Relaxed surfaces of Ti3NbC4 (Cmmm)

Miller indices refer to the conventional cell with roughly a = 6.2 Å, b = 8.7 Å, c = 3.1 Å. A slab's termination, or an adsorbate's site, needn't be the most stable one. Unless it was free, the lattice is the bulk crystal's, which may come from another functional.

A (010) slab with C2NbTi beyond the crystal's formula (C14Nb4Ti10), relaxed in r2SCAN:
28
Lattice="3.0941 0 0 0 6.1771 0 0 0 27.8737" pbc="T T F"
C 1.547 1.524 7.375
C 1.547 4.653 7.375
Ti 0 0 7.505
Nb 0 3.089 7.507
C 0 0 9.55
Ti 1.547 1.533 9.62
C 0 3.089 9.553
Ti 1.547 4.644 9.62
Nb 0 0 11.781
C 1.547 1.57 11.756
Ti 0 3.089 11.771
C 1.547 4.607 11.756
Ti 1.547 1.544 13.937
C 0 3.089 13.916
Ti 1.547 4.633 13.937
C 0 0 13.957
Ti 0 0 16.103
C 1.547 1.519 16.118
Nb 0 3.089 16.093
C 1.547 4.658 16.118
C 0 0 18.32
Ti 1.547 1.555 18.254
C 0 3.089 18.324
Ti 1.547 4.622 18.254
Nb 0 0 20.367
Ti 0 3.089 20.369
C 1.547 1.564 20.498
C 1.547 4.613 20.498

A (010) slab with C2Ti2 beyond the crystal's formula (C14Nb3Ti11), relaxed in r2SCAN:
28
Lattice="3.0941 0 0 0 6.1771 0 0 0 27.9023" pbc="T T F"
C 0 0 7.398
C 0 3.089 7.401
Ti 1.547 1.559 7.502
Ti 1.547 4.618 7.502
Nb 0 0 9.62
C 1.547 1.567 9.578
Ti 0 3.089 9.622
C 1.547 4.61 9.578
C 0 0 11.785
Ti 1.547 1.545 11.789
C 0 3.089 11.751
Ti 1.547 4.632 11.789
Ti 0 0 13.951
C 1.547 1.521 13.951
Nb 0 3.089 13.951
C 1.547 4.656 13.951
C 0 0 16.117
Ti 1.547 1.545 16.113
Ti 1.547 4.632 16.113
C 0 3.089 16.151
Nb 0 0 18.283
C 1.547 1.567 18.325
Ti 0 3.089 18.28
C 1.547 4.61 18.325
Ti 1.547 1.559 20.401
Ti 1.547 4.618 20.401
C 0 0 20.504
C 0 3.089 20.502
